Relaxed point defects in PAs3B4 (I-42m)

Each is one defect in a periodic cell, named by the atoms that it adds and removes. Nearby atoms may have rearranged, and its site needn't be the most stable one. Unless it was free, the lattice is the bulk crystal's, which may come from another functional.

One interstitial As atom (As31B40P10, charge +3), loosely relaxed in r2SCAN:
81
Lattice="4.721 0 9.4371 -9.442 4.721 0 -4.721 -9.442 0" pbc="T T T"
As -7.238 -6.984 0.01
P -9.451 -4.678 0
P -1.063 -0.021 0.02
As -6.909 2.248 0.007
B -5.895 -5.87 1.126
B -5.856 -1.147 1.15
B -8.254 1.161 1.131
B -10.528 -5.849 1.153
B -3.66 -3.657 1.174
B -8.297 -3.571 1.153
B -10.477 -1.045 1.164
B -3.633 1.129 1.156
B -12.722 -3.338 1.296
B -1.416 -1.326 1.285
As -4.745 -7.082 2.339
As -2.349 -4.721 2.348
As -9.435 2.359 2.343
As -11.696 -4.729 2.44
As -7.096 -4.727 2.36
As -4.764 -2.382 2.375
As -9.413 -2.339 2.368
As -7.074 -0.003 2.368
As -2.5 -0.009 2.448
As -4.73 2.357 2.388
B -1.239 1.191 3.544
B -8.206 -5.953 3.573
B -3.47 -5.943 3.554
B -10.592 -3.464 3.624
B -5.96 -3.513 3.582
B -1.224 -3.497 3.572
B -3.571 -1.259 3.626
B -8.202 -1.221 3.587
B -5.956 1.229 3.586
B -8.222 3.518 3.565
P -2.357 -7.085 4.709
As -9.409 -4.728 4.738
As -4.686 -4.72 4.68
As -0.001 -4.725 4.72
P -7.088 -2.363 4.735
P -2.37 -2.362 4.713
As -4.761 0.004 4.749
As -0.032 -0.011 4.688
P -7.094 2.362 4.721
P -2.36 2.352 4.699
B -3.542 -8.202 5.804
B -5.881 -5.968 5.789
B -1.234 -1.23 5.849
B -1.224 -5.944 5.881
B -8.204 -3.51 5.896
B -3.482 -3.499 5.856
B -5.953 -1.23 5.892
B -8.223 1.23 5.87
B -3.489 1.218 5.862
B -5.936 3.518 5.87
As -4.723 -7.086 7.048
As -6.947 -4.71 6.977
As 2.24 -0.024 6.977
As -0.001 -7.099 7.106
As -2.38 -4.721 7.076
As -0.044 -2.388 7.059
As -4.692 -2.343 7.064
As -7.098 0.006 7.084
As -2.35 -0.008 7.066
As -4.729 2.362 7.089
B -3.265 3.379 8.13
B -1.416 -8.161 8.177
B -3.661 -5.797 8.265
B 1.13 -5.842 8.321
B -1.158 -3.599 8.29
B -5.82 -3.538 8.288
B 1.113 -1.192 8.27
B -3.556 -1.126 8.288
B -5.841 1.125 8.314
B -1.055 1.058 8.259
As -8.452 -4.689 9.417
P -0.054 -4.749 9.434
As 2.228 -2.507 9.418
As -2.362 -2.361 9.436
As -6.93 -2.197 9.428
P 0.015 -0.053 9.429
P -4.659 0.038 9.432

One interstitial As atom (As31B40P10, charge -1), loosely relaxed in r2SCAN:
81
Lattice="4.721 0 9.4371 -9.442 4.721 0 -4.721 -9.442 0" pbc="T T T"
P -4.75 -4.726 0.011
As -11.82 -2.368 0.022
As -2.397 -2.355 0.016
P 0.018 -0.001 0.036
P -9.512 0.003 0.058
B -10.513 -5.886 1.045
B -8.32 -3.592 1.135
B -5.891 -1.136 1.136
B -3.651 1.124 1.084
B -3.579 -8.335 1.178
B -5.871 -5.877 1.176
B -3.625 -3.587 1.164
B -10.628 -1.132 1.193
B -1.151 -1.118 1.17
B -8.342 1.148 1.171
As -11.669 -4.753 2.239
As -2.481 -0.018 2.285
As -4.736 2.352 2.327
As -4.75 -7.152 2.438
As -7.116 -4.727 2.358
As -2.404 -4.725 2.386
As -4.777 -2.376 2.356
As -9.43 -2.345 2.353
As -0.001 -2.326 2.404
As -7.088 0.006 2.355
B -1.597 1.332 3.456
B -7.958 3.346 3.472
B -8.341 -5.866 3.56
B -3.524 -5.945 3.625
B -5.994 -3.506 3.576
B -1.244 -3.494 3.593
B -10.658 -3.443 3.566
B -3.54 -1.275 3.562
B -8.213 -1.21 3.57
B -5.902 1.173 3.569
As 0.992 0.311 4.353
As -4.796 -4.752 4.73
As -9.492 -4.664 4.728
P -2.468 -2.456 4.718
P -7.103 -2.36 4.724
As -4.729 -0.046 4.719
As -9.394 0.053 4.712
P -6.978 2.304 4.718
P -2.552 2.449 4.691
P -2.242 -6.952 4.751
As -1.023 0.3 5.077
B -6.019 -5.98 5.842
B -1.136 -5.846 5.871
B -3.585 -3.555 5.872
B -8.234 -3.486 5.881
B -5.98 -1.23 5.879
B -3.582 1.22 5.888
B -8.196 1.267 5.854
B -5.933 3.503 5.888
B -3.187 -8.097 5.988
B -1.513 -1.384 5.965
As -4.74 -7.15 7.011
As -0.024 -2.325 7.037
As 0.007 -7.063 7.097
As -7.107 -4.741 7.081
As -2.361 -4.72 7.061
As -4.774 -2.38 7.094
As -7.104 0.013 7.091
As -4.755 2.359 7.11
As -2.534 -0.048 7.189
As 2.439 0.006 7.154
B -3.581 -5.876 8.243
B -1.088 -8.308 8.348
B 1.123 -5.849 8.311
B -5.885 -3.612 8.292
B -1.146 -3.572 8.28
B 1.108 -1.109 8.278
B -5.898 1.141 8.319
B -1.199 1.093 8.264
B -3.606 3.577 8.304
B -3.72 -1.159 8.382
As -2.368 -7.09 9.432
P -4.684 -4.741 9.379
As -2.389 -2.361 9.435
P -0.057 -0.002 9.401
As -2.373 2.345 9.42

One interstitial As atom (As31B40P10, charge -3), loosely relaxed in r2SCAN:
81
Lattice="4.721 0 9.4371 -9.442 4.721 0 -4.721 -9.442 0" pbc="T T T"
P -9.396 -4.688 -0.001
As -2.403 -2.422 0.012
As -11.668 -0.909 0.836
B -3.712 -8.46 1.117
B -5.84 -5.881 1.126
B -10.522 -5.798 1.127
B -1.215 -1.193 1.127
B -5.892 -1.058 1.149
B -3.588 1.138 1.129
B -8.215 1.266 1.129
B -8.234 -3.599 1.151
B -3.734 -3.493 1.189
B -9.843 -1.037 1.176
As -4.687 -7.085 2.318
As -11.79 -4.706 2.313
As -7.026 -4.741 2.345
As -2.372 -0.009 2.34
As -9.453 2.361 2.327
As -4.708 2.374 2.335
As -9.28 -2.392 2.401
As -4.804 -2.265 2.377
As -7.088 0.061 2.36
As -2.708 -4.397 2.752
B -8.204 -5.948 3.539
B -10.69 -3.431 3.51
B -1.228 1.226 3.525
B -8.207 3.505 3.531
B -5.973 -3.47 3.598
B -1.213 -3.416 3.639
B -8.161 -1.212 3.622
B -3.516 -1.195 3.583
B -5.933 1.247 3.57
B -3.625 -5.929 3.668
P -2.391 -7.05 4.67
As -9.45 -4.709 4.665
As -9.442 0.005 4.705
As -4.719 0.016 4.734
As 0.018 0.01 4.67
P -2.356 2.345 4.679
P -7.081 2.367 4.698
As -4.8 -4.687 4.794
P -7.059 -2.345 4.755
P -2.366 -2.301 4.76
B -3.496 -8.204 5.834
B -1.29 -5.924 5.808
B -8.243 -3.49 5.838
B -5.947 3.505 5.84
B -6.009 -5.975 5.86
B -3.53 -3.443 5.901
B -5.937 -1.219 5.898
B -1.196 -1.177 5.854
B -8.207 1.226 5.864
B -3.484 1.235 5.852
As -0.099 -7.09 6.983
As -7.111 -4.756 7.043
As -2.285 0.04 7.035
As -4.715 -7.063 7.052
As -2.373 -4.693 7.065
As 0.003 -2.358 7.063
As -4.715 -2.309 7.134
As -7.082 -0.021 7.095
As 2.339 -0.015 7.051
As -4.727 2.346 7.059
B 1.015 -5.895 8.177
B -5.827 -3.641 8.242
B -3.491 -1.078 8.237
B -1.172 -8.335 8.256
B -3.581 -5.84 8.276
B -1.138 -3.579 8.283
B 1.124 -1.145 8.288
B -5.837 1.087 8.329
B -1.107 1.171 8.277
B -3.619 3.572 8.28
As -7.443 -2.803 9.085
As -2.354 -7.088 9.416
P -0.021 -4.731 9.429
As -2.33 -2.329 9.423
P 4.621 -0.1 9.416
P -0.001 0.013 9.425
P -4.465 0.114 9.38
As -2.28 2.446 9.418

One interstitial As atom (As31B40P10, charge +2, atomic moments summing to 0.6 μB), loosely relaxed in r2SCAN:
81
Lattice="4.721 0 9.4371 -9.442 4.721 0 -4.721 -9.442 0" pbc="T T T"
As -7.252 -6.982 0.009
P -4.775 -4.756 0.001
P -9.455 -4.677 0.004
As -7.085 -2.361 0.001
As -11.668 -2.216 0.008
P -1.041 -0.001 0.028
B -5.899 -5.88 1.128
B -8.263 1.166 1.127
B -10.541 -5.842 1.159
B -3.668 -3.662 1.173
B -8.3 -3.575 1.156
B -5.864 -1.142 1.153
B -10.475 -1.049 1.16
B -3.646 1.131 1.16
B -12.704 -3.369 1.331
B -1.435 -1.318 1.263
As -4.734 -7.09 2.339
As -2.341 -4.722 2.34
As -9.438 2.378 2.327
As -7.091 -4.728 2.362
As -4.762 -2.382 2.371
As -9.41 -2.343 2.372
As -7.078 0.008 2.368
As -2.503 -0.003 2.443
As -4.737 2.364 2.39
As -11.677 -4.708 2.469
B -3.46 -5.946 3.547
B -1.242 1.188 3.539
B -8.206 -5.955 3.575
B -10.577 -3.48 3.643
B -5.959 -3.514 3.583
B -1.22 -3.489 3.566
B -3.573 -1.256 3.622
B -8.202 -1.22 3.586
B -5.96 1.233 3.59
B -8.219 3.524 3.561
P -2.342 -7.086 4.714
As -4.668 -4.724 4.668
As 0 -4.724 4.72
P -7.085 -2.365 4.738
P -2.368 -2.362 4.71
As -4.76 0.004 4.749
As -0.031 -0.01 4.686
P -2.353 2.349 4.694
P -7.096 2.366 4.724
As -9.391 -4.723 4.757
B -3.539 -8.204 5.802
B -5.869 -5.965 5.771
B -1.237 -1.229 5.849
B -1.224 -5.945 5.885
B -8.194 -3.518 5.908
B -3.485 -3.497 5.857
B -5.958 -1.229 5.892
B -8.227 1.23 5.874
B -3.492 1.218 5.86
B -5.935 3.519 5.872
As -4.721 -7.085 7.044
As -6.929 -4.728 6.963
As 2.236 -0.029 6.979
As -0.008 -7.111 7.118
As -2.375 -4.72 7.076
As -0.046 -2.388 7.061
As -4.694 -2.346 7.066
As -7.099 0.001 7.086
As -2.35 -0.006 7.067
As -4.724 2.361 7.085
B -3.254 3.377 8.101
B -1.442 -8.159 8.184
B 1.124 -5.852 8.325
B -3.667 -5.792 8.262
B -1.161 -3.599 8.297
B -5.826 -3.548 8.287
B 1.103 -1.19 8.27
B -3.562 -1.125 8.286
B -5.848 1.124 8.313
B -1.056 1.061 8.26
As -8.437 -4.673 9.385
As 2.222 -2.505 9.418
P 0.01 -0.05 9.428
P -4.659 0.037 9.43
As -2.207 2.26 9.43

One interstitial B atom (As30B41P10, charge +2, atomic moments summing to 0.6 μB), loosely relaxed in r2SCAN:
81
Lattice="4.721 0 9.4371 -9.442 4.721 0 -4.721 -9.442 0" pbc="T T T"
As -7.053 -7.093 -0.001
B -10.562 -5.869 1.14
B -12.993 -3.645 1.112
B -8.308 -3.587 1.134
B -10.532 -1.169 1.106
B -5.859 -1.119 1.14
B -8.3 1.132 1.143
B -5.8 -5.795 1.2
B -3.638 -3.63 1.185
B -1.135 -1.145 1.152
B -3.575 1.139 1.155
B -4.36 -5.103 2.02
As -2.212 -4.735 2.342
As -9.427 2.363 2.349
As -4.707 -7.243 2.352
As -11.778 -4.747 2.352
As -7.114 -4.694 2.385
As -9.424 -2.373 2.356
As -4.75 -2.33 2.38
As -7.08 0.004 2.358
As -2.365 -0.013 2.352
As -4.715 2.351 2.356
B -3.534 -5.912 3.525
B -8.225 -5.957 3.573
B -10.665 -3.499 3.556
B -5.98 -3.464 3.592
B -1.203 -3.458 3.603
B -8.219 -1.219 3.566
B -3.496 -1.222 3.577
B -5.944 1.224 3.569
B -1.268 1.196 3.612
B -8.209 3.49 3.569
P -2.358 -7.084 4.692
As -9.441 -4.722 4.719
As -4.749 -4.691 4.738
P -2.365 -2.35 4.722
P -7.096 -2.341 4.73
As -9.433 -0.001 4.72
As -4.721 0.002 4.718
As 0.013 -0.013 4.726
P -7.074 2.359 4.713
P -2.369 2.366 4.731
B -3.499 -8.209 5.862
B -5.945 -5.952 5.878
B -1.235 -5.942 5.851
B -8.22 -3.499 5.863
B -3.492 -3.487 5.869
B -5.945 -1.219 5.866
B -1.231 -1.223 5.871
B -8.211 1.231 5.865
B -3.499 1.22 5.87
B -5.945 3.493 5.867
As -4.708 -7.083 7.082
As -7.082 -4.722 7.072
As -2.364 -4.726 7.065
As -9.449 -2.375 7.052
As -4.722 -2.357 7.069
As 0.01 -2.353 7.066
As -7.066 0.005 7.062
As -2.353 0.004 7.073
As 2.367 -0.003 7.076
As -4.72 2.355 7.07
B 1.15 -5.875 8.246
B -1.119 -8.316 8.284
B -3.568 -5.851 8.297
B -5.846 -3.598 8.274
B -1.161 -3.56 8.264
B -3.578 -1.136 8.273
B 1.129 -1.139 8.296
B -5.85 1.122 8.286
B -1.128 1.133 8.285
B -3.579 3.569 8.276
P 0.012 -4.721 9.321
P -4.713 -4.727 9.43
As -7.074 -2.375 9.416
As -2.362 -2.351 9.432
As 2.371 -2.377 9.433
P -4.696 -0.003 9.414
P 0.009 0.006 9.432
As -2.35 2.355 9.428
P -4.715 4.69 9.414

P in place of one B atom (As30B39P11, charge +2), loosely relaxed in r2SCAN:
80
Lattice="4.721 0 9.4371 -9.442 4.721 0 -4.721 -9.442 0" pbc="T T T"
B -10.546 -5.883 1.129
B -5.884 -5.832 1.125
B -8.308 -3.578 1.143
B -5.857 -1.137 1.146
B -3.586 1.123 1.14
P -13.015 -3.586 1.153
B -3.597 -3.588 1.151
B -1.16 -1.166 1.156
B -10.548 -1.103 1.166
B -8.295 1.135 1.152
As -2.369 -0.009 2.349
As -7.094 -4.706 2.359
As -2.361 -4.709 2.353
As -9.429 -2.358 2.357
As -4.724 -2.362 2.354
As -7.074 -0.006 2.355
As -9.439 2.345 2.352
As -4.704 2.337 2.361
As -4.825 -6.966 2.466
As -11.677 -4.835 2.474
B -8.214 -5.953 3.567
B -3.474 -5.921 3.596
B -10.638 -3.476 3.599
B -5.948 -3.491 3.569
B -1.226 -3.496 3.572
B -8.214 -1.222 3.571
B -3.497 -1.236 3.567
B -5.946 1.216 3.57
B -1.255 1.202 3.592
B -8.237 3.463 3.595
P -2.358 -7.083 4.727
As -9.42 -4.731 4.733
As -4.724 -4.705 4.73
P -7.076 -2.358 4.712
P -2.354 -2.361 4.71
As -9.44 -0.002 4.714
As -4.716 -0.007 4.71
As 0 -0.004 4.723
P -7.075 2.34 4.726
P -2.371 2.358 4.729
B -3.505 -8.214 5.862
B -5.945 -5.952 5.869
B -1.227 -5.942 5.866
B -8.207 -3.489 5.867
B -3.482 -3.493 5.865
B -5.944 -1.226 5.861
B -1.23 -1.229 5.867
B -8.228 1.225 5.867
B -3.5 1.213 5.866
B -5.948 3.491 5.865
As -4.721 -7.084 7.075
As -7.077 -4.721 7.066
As -2.358 -4.723 7.075
As -9.441 -2.363 7.061
As -4.699 -2.352 7.056
As -0.005 -2.363 7.073
As -7.074 0.01 7.059
As -2.358 -0.002 7.074
As 2.341 -0.013 7.057
As -4.725 2.341 7.06
B -1.163 -8.3 8.255
B -3.586 -5.858 8.28
B 1.111 -5.832 8.26
B -5.826 -3.603 8.26
B -1.142 -3.586 8.284
B -3.58 -1.135 8.288
B 1.125 -1.139 8.284
B -5.856 1.131 8.289
B -1.133 1.13 8.283
B -3.572 3.557 8.262
As -6.966 -2.245 9.317
P -4.825 4.611 9.323
As -2.369 -7.089 9.43
P -4.704 -4.721 9.432
P -0.002 -4.71 9.43
As -2.356 -2.359 9.433
As 2.343 -2.378 9.425
P -4.698 0.014 9.428
P -0.001 -0.006 9.43
As -2.354 2.349 9.434

P in place of one B atom (As30B39P11, charge +1, atomic moments summing to 0.4 μB), loosely relaxed in r2SCAN:
80
Lattice="4.721 0 9.4371 -9.442 4.721 0 -4.721 -9.442 0" pbc="T T T"
P -4.723 -4.735 0.001
P -3.619 -8.266 1.104
B -10.552 -5.866 1.128
B -5.885 -5.841 1.144
B -8.308 -3.574 1.145
B -1.174 -1.186 1.148
B -5.856 -1.138 1.146
B -8.286 1.15 1.149
B -3.585 1.12 1.142
B -3.606 -3.604 1.153
B -10.529 -1.086 1.164
As -11.711 -4.799 2.44
As -7.096 -4.707 2.362
As -2.358 -4.716 2.36
As -9.431 -2.353 2.357
As -4.724 -2.368 2.354
As -7.074 -0.003 2.354
As -2.363 -0.013 2.352
As -4.709 2.343 2.356
As -9.439 2.351 2.351
As -4.843 -6.946 2.527
B -8.221 -5.951 3.569
B -3.478 -5.908 3.618
B -10.648 -3.472 3.589
B -5.947 -3.493 3.574
B -1.22 -3.495 3.57
B -8.212 -1.225 3.573
B -3.497 -1.242 3.563
B -5.948 1.22 3.567
B -1.27 1.209 3.607
B -8.239 3.478 3.583
P -2.356 -7.08 4.729
As -9.428 -4.726 4.728
As -4.715 -4.694 4.741
P -7.074 -2.36 4.715
P -2.346 -2.36 4.706
As -9.439 -0.005 4.716
As -4.718 -0.015 4.701
As -0.005 -0.001 4.72
P -7.081 2.348 4.716
P -2.381 2.356 4.734
B -3.507 -8.214 5.86
B -1.218 -5.951 5.875
B -5.946 -5.948 5.867
B -8.204 -3.496 5.87
B -3.472 -3.485 5.866
B -5.942 -1.228 5.862
B -1.228 -1.229 5.867
B -8.224 1.227 5.863
B -3.509 1.206 5.858
B -5.952 3.491 5.86
As -4.72 -7.081 7.076
As -7.07 -4.727 7.076
As -2.352 -4.727 7.079
As -9.433 -2.373 7.078
As -4.69 -2.35 7.057
As -0.005 -2.368 7.074
As -7.073 0.01 7.059
As -2.356 -0.001 7.074
As 2.335 -0.016 7.056
As -4.727 2.336 7.05
B -3.579 3.539 8.247
B -1.163 -8.323 8.254
B -3.577 -5.863 8.288
B 1.129 -5.84 8.267
B -5.809 -3.597 8.255
B -1.135 -3.595 8.292
B -3.58 -1.128 8.292
B 1.122 -1.145 8.287
B -5.858 1.135 8.291
B -1.132 1.132 8.286
As -6.903 -2.219 9.302
P -4.853 4.544 9.292
As -2.354 -7.1 9.435
P -4.699 -4.72 9.43
As -2.354 -2.359 9.432
As 2.331 -2.391 9.431
P -4.689 0.029 9.433
P -0.001 -0.008 9.43
As -2.346 2.36 9.428

As in place of one B atom (As31B39P10, charge +2), loosely relaxed in r2SCAN:
80
Lattice="4.721 0 9.4371 -9.442 4.721 0 -4.721 -9.442 0" pbc="T T T"
B -10.534 -5.889 1.133
B -5.896 -5.823 1.128
B -8.311 -3.571 1.143
B -1.171 -1.18 1.149
B -5.856 -1.137 1.145
B -3.582 1.117 1.138
As -13.013 -3.582 1.156
B -3.603 -3.593 1.151
B -10.538 -1.089 1.165
B -8.288 1.139 1.152
As -2.367 -0.011 2.346
As -9.437 2.344 2.348
As -7.102 -4.697 2.36
As -2.364 -4.709 2.353
As -9.431 -2.355 2.358
As -4.725 -2.364 2.353
As -7.072 -0.006 2.354
As -4.694 2.329 2.36
As -4.861 -6.929 2.503
As -11.643 -4.868 2.511
B -8.215 -5.951 3.571
B -3.479 -5.911 3.607
B -10.629 -3.479 3.609
B -5.948 -3.49 3.571
B -1.224 -3.497 3.569
B -8.213 -1.222 3.571
B -3.495 -1.238 3.563
B -5.944 1.214 3.569
B -1.266 1.204 3.6
B -8.236 3.454 3.601
P -2.36 -7.085 4.728
As -9.414 -4.728 4.744
As -4.723 -4.696 4.741
P -7.075 -2.357 4.713
P -2.351 -2.361 4.707
As -9.44 -0.003 4.713
As -4.714 -0.01 4.706
As -0.002 -0.002 4.719
P -7.076 2.333 4.729
P -2.378 2.358 4.738
B -3.51 -8.214 5.858
B -5.946 -5.949 5.873
B -1.228 -5.943 5.866
B -8.202 -3.488 5.872
B -3.475 -3.486 5.866
B -5.942 -1.225 5.859
B -1.229 -1.229 5.864
B -8.227 1.223 5.865
B -3.505 1.208 5.866
B -5.951 3.489 5.865
As 2.33 -0.014 7.048
As -4.721 -7.083 7.075
As -7.077 -4.718 7.071
As -2.357 -4.724 7.075
As -9.441 -2.365 7.061
As -0.006 -2.366 7.07
As -4.688 -2.348 7.051
As -7.075 0.013 7.053
As -2.355 -0.001 7.073
As -4.728 2.333 7.054
B -1.175 -8.306 8.242
B -3.586 -5.858 8.281
B 1.114 -5.827 8.254
B -5.814 -3.598 8.254
B -1.142 -3.587 8.283
B -3.576 -1.131 8.289
B 1.12 -1.142 8.281
B -5.857 1.13 8.289
B -1.131 1.131 8.283
B -3.577 3.548 8.252
As -6.931 -2.208 9.288
P -4.863 4.574 9.286
As -2.369 -7.092 9.43
P -4.701 -4.718 9.435
P -0.005 -4.713 9.431
As -2.355 -2.359 9.433
As 2.332 -2.388 9.422
P -4.689 0.023 9.43
P -0.001 -0.008 9.429
As -2.351 2.351 9.434

As in place of one B atom (As31B39P10, charge +1, atomic moments summing to 0.5 μB), loosely relaxed in r2SCAN:
80
Lattice="4.721 0 9.4371 -9.442 4.721 0 -4.721 -9.442 0" pbc="T T T"
P -4.73 -4.733 -0.001
As -3.6 -8.284 1.122
B -10.535 -5.878 1.135
B -5.901 -5.83 1.142
B -8.314 -3.566 1.147
B -1.183 -1.198 1.143
B -5.856 -1.138 1.146
B -3.579 1.112 1.14
B -8.279 1.153 1.149
B -3.614 -3.608 1.152
B -10.525 -1.074 1.165
As -2.359 -0.017 2.347
As -9.434 2.352 2.348
As -7.106 -4.699 2.36
As -2.362 -4.712 2.36
As -4.726 -2.369 2.354
As -9.435 -2.348 2.359
As -7.071 -0.004 2.355
As -4.697 2.332 2.355
As -4.878 -6.907 2.549
As -11.652 -4.844 2.494
B -8.22 -5.95 3.573
B -3.48 -5.901 3.622
B -10.632 -3.475 3.607
B -5.949 -3.492 3.574
B -1.217 -3.494 3.566
B -8.211 -1.224 3.573
B -3.496 -1.244 3.559
B -5.945 1.217 3.567
B -1.276 1.21 3.608
B -8.232 3.468 3.592
P -2.357 -7.079 4.729
As -9.418 -4.723 4.742
As -4.714 -4.689 4.749
P -7.073 -2.359 4.717
P -2.343 -2.359 4.703
As -9.438 -0.004 4.715
As -4.716 -0.019 4.699
As -0.006 0.001 4.713
P -7.081 2.34 4.722
P -2.384 2.356 4.74
B -3.514 -8.213 5.853
B -5.948 -5.946 5.872
B -1.219 -5.949 5.874
B -8.197 -3.494 5.878
B -3.467 -3.479 5.867
B -5.941 -1.227 5.862
B -1.227 -1.226 5.863
B -8.224 1.226 5.863
B -3.513 1.202 5.857
B -5.953 3.49 5.861
As 2.323 -0.014 7.044
As -4.73 2.326 7.046
As -4.72 -7.08 7.076
As -7.069 -4.722 7.083
As -2.353 -4.725 7.078
As -9.436 -2.374 7.076
As -0.008 -2.367 7.07
As -4.682 -2.347 7.054
As -7.078 0.012 7.054
As -2.356 0.001 7.073
B -1.18 -8.326 8.237
B -3.581 3.53 8.237
B -3.579 -5.861 8.288
B 1.124 -5.832 8.26
B -5.802 -3.592 8.254
B -1.139 -3.593 8.29
B -3.579 -1.123 8.293
B 1.119 -1.147 8.283
B -5.861 1.131 8.291
B -1.131 1.133 8.285
P -4.903 4.506 9.241
As -6.881 -2.182 9.275
As -2.358 -7.101 9.432
P -4.699 -4.717 9.434
As -2.356 -2.357 9.432
As 2.321 -2.4 9.431
P -4.683 0.036 9.436
P -0.001 -0.01 9.429
As -2.342 2.364 9.431

B in place of one As atom (As59B81P20, charge -2), relaxed in r2SCAN:
160
Lattice="9.442 4.721 -9.4371 4.721 -9.442 -9.4371 -4.721 9.442 -9.4371" pbc="T T T"
B 8.357 6.091 -24.885
P 7.082 2.372 -23.595
P 7.128 7.081 -23.638
B 8.227 3.514 -22.464
B 5.973 5.96 -22.469
B 5.946 1.234 -22.442
B 10.671 1.223 -22.439
As 7.08 0.002 -21.233
As 4.711 2.362 -21.222
As 9.441 2.369 -21.242
As 7.085 4.725 -21.244
As 4.731 7.08 -21.243
B 10.595 -1.146 -20.002
B 3.567 1.147 -20.002
B 8.314 1.135 -20.024
B 5.858 3.592 -20.027
B 3.592 5.858 -20.027
B 8.312 5.857 -20.029
B 5.856 8.311 -20.027
As 7.078 -2.358 -18.874
P 4.709 0.003 -18.871
P 9.452 -0.002 -18.87
As 7.082 2.361 -18.875
P 4.718 4.718 -18.873
As 2.358 7.076 -18.869
As 7.08 7.079 -18.876
P 4.72 9.441 -18.874
As 11.844 -2.351 -18.826
P 0 0.046 -18.827
As 2.316 2.353 -18.826
B 10.587 -3.588 -17.73
B 3.562 -1.115 -17.715
B 8.31 -1.135 -17.724
B 5.852 1.135 -17.725
B 10.601 1.114 -17.715
B 3.576 3.589 -17.731
B 8.314 3.582 -17.725
B 1.142 5.841 -17.724
B 5.855 5.852 -17.727
B 3.587 8.304 -17.726
B 5.85 10.579 -17.723
B 3.578 13.043 -17.724
B 0.988 1.278 -17.58
As 11.844 -4.67 -16.505
As 9.453 -2.358 -16.515
As 4.707 -2.349 -16.515
As 2.309 0.042 -16.522
As 7.08 0.001 -16.514
B 0.001 2.36 -16.515
As 4.709 2.359 -16.517
As 9.455 2.351 -16.516
As 2.319 4.671 -16.505
As 7.082 4.717 -16.513
As 4.71 7.069 -16.513
As 2.36 9.442 -16.515
As 7.076 9.44 -16.513
As 4.718 11.815 -16.513
B 1.084 3.349 -15.449
B 10.687 -5.922 -15.315
B 3.491 -3.494 -15.302
B 8.219 -3.489 -15.306
B 1.228 -1.215 -15.299
B 5.944 -1.226 -15.303
B 10.684 -1.218 -15.306
B 3.48 1.219 -15.306
B 8.219 1.226 -15.303
B 5.944 3.489 -15.307
B 3.475 5.923 -15.314
B 8.216 5.945 -15.302
B 1.225 8.214 -15.305
B 5.941 8.209 -15.303
B 3.494 10.672 -15.305
As 4.717 -4.72 -14.151
As 9.45 -4.715 -14.157
P 2.355 -2.358 -14.155
P 7.08 -2.359 -14.154
As -0.011 0.042 -14.202
As 4.713 0.001 -14.157
As 9.448 -0.002 -14.157
P 2.314 2.361 -14.202
P 7.081 2.359 -14.155
As 0.008 4.679 -14.202
As 4.713 4.715 -14.158
P 2.357 7.071 -14.158
P 7.079 7.079 -14.151
As 0.001 9.445 -14.153
As 4.717 9.441 -14.153
B 3.496 -5.951 -13
B 8.22 -5.94 -13.007
B 5.949 -3.496 -13.002
B 3.496 -1.233 -13.002
B 8.219 -1.224 -13.008
B 1.227 1.219 -13.021
B 5.944 1.222 -13.008
B 10.667 1.232 -13.002
B -1.226 3.502 -13.02
B 3.469 3.483 -13.033
B 8.213 3.495 -13.003
B 1.214 5.927 -13.026
B 5.942 5.941 -13.005
B -1.23 8.219 -13.003
B 3.493 8.209 -13.005
As 4.72 -7.082 -11.781
As 2.362 -4.725 -11.785
As 7.08 -4.724 -11.79
As 4.718 -2.371 -11.784
As 2.357 0.002 -11.801
As 7.081 -0.001 -11.796
As 0.001 2.36 -11.81
As 4.711 2.363 -11.808
As 9.443 2.371 -11.784
As -2.357 4.72 -11.802
As 2.356 4.718 -11.806
As 7.083 4.725 -11.791
As -0.001 7.074 -11.805
As 4.728 7.082 -11.785
As -2.363 9.446 -11.785
B 5.861 -5.854 -10.572
B 3.599 -3.612 -10.56
B 1.141 -1.139 -10.586
B 5.858 -1.137 -10.585
B 3.587 1.132 -10.59
B 8.305 1.137 -10.585
B 1.13 3.586 -10.592
B 5.849 3.586 -10.59
B -1.14 5.859 -10.586
B 3.583 5.852 -10.589
B 8.3 5.855 -10.571
B -3.6 8.334 -10.56
B 1.127 8.309 -10.587
P 4.72 -4.766 -9.39
As 2.365 -2.368 -9.432
P 0.002 -0.002 -9.439
P 4.722 0 -9.437
As 2.361 2.363 -9.439
As 7.082 2.366 -9.434
P -0.004 4.723 -9.438
P 4.723 4.725 -9.436
As -2.367 7.089 -9.433
B 3.592 -1.138 -8.286
B 1.137 1.135 -8.29
B 5.855 1.138 -8.29
B -1.137 3.586 -8.289
B 3.587 3.59 -8.29
B 1.127 5.861 -8.288
B 3.732 -5.997 -8.145
As 2.411 -4.762 -7.086
As 4.723 -2.372 -7.076
As 2.365 0.002 -7.076
As 0 2.36 -7.077
As 4.731 2.374 -7.077
As 2.358 4.726 -7.076
B 3.492 -3.505 -5.862
B 1.23 -1.226 -5.865
B 3.5 1.234 -5.868
B 1.226 3.498 -5.865
P 2.364 -2.363 -4.718
As 0.003 -0.001 -4.714
P 2.362 2.363 -4.715
B 1.225 1.23 -3.563
